Relaxed crystal structures

RaSbO2Br (Cmcm), relaxed in r2SCAN+rVV10:
{"group": "Cmcm", "cell": {"a": 6.048, "b": 13.679, "c": 5.612}, "sites": [["Ra", "4c", 0, 0.1221, 0.25], ["Sb", "4c", 0, 0.4354, 0.25], ["O", "8e", 0.2894, 0, 0], ["Br", "4c", 0, 0.7472, 0.25]]}

RaBiO2I (Cmcm), relaxed in r2SCAN+rVV10:
{"group": "Cmcm", "cell": {"a": 6.2, "b": 14.371, "c": 5.883}, "sites": [["Ra", "4c", 0, 0.1049, 0.25], ["Bi", "4c", 0, 0.4331, 0.25], ["O", "8e", 0.2824, 0, 0], ["I", "4c", 0, 0.7498, 0.25]]}

RaSbO2Cl (Cmcm), relaxed in r2SCAN+rVV10:
{"group": "Cmcm", "cell": {"a": 5.964, "b": 13.202, "c": 5.562}, "sites": [["Ra", "4c", 0, 0.1304, 0.25], ["Sb", "4c", 0, 0.4331, 0.25], ["O", "8e", 0.2871, 0, 0], ["Cl", "4c", 0, 0.7479, 0.25]]}

RaBiO2Cl (Cmcm), relaxed in r2SCAN+rVV10:
{"group": "Cmcm", "cell": {"a": 5.992, "b": 13.239, "c": 5.737}, "sites": [["Ra", "4c", 0, 0.1231, 0.25], ["Bi", "4c", 0, 0.4263, 0.25], ["O", "8e", 0.2774, 0, 0], ["Cl", "4c", 0, 0.751, 0.25]]}

RaSbO2I (Cmcm), relaxed in r2SCAN+rVV10:
{"group": "Cmcm", "cell": {"a": 6.143, "b": 14.819, "c": 5.648}, "sites": [["Ra", "4c", 0, 0.1095, 0.25], ["Sb", "4c", 0, 0.4401, 0.25], ["O", "8e", 0.2916, 0, 0], ["I", "4c", 0, 0.7461, 0.25]]}
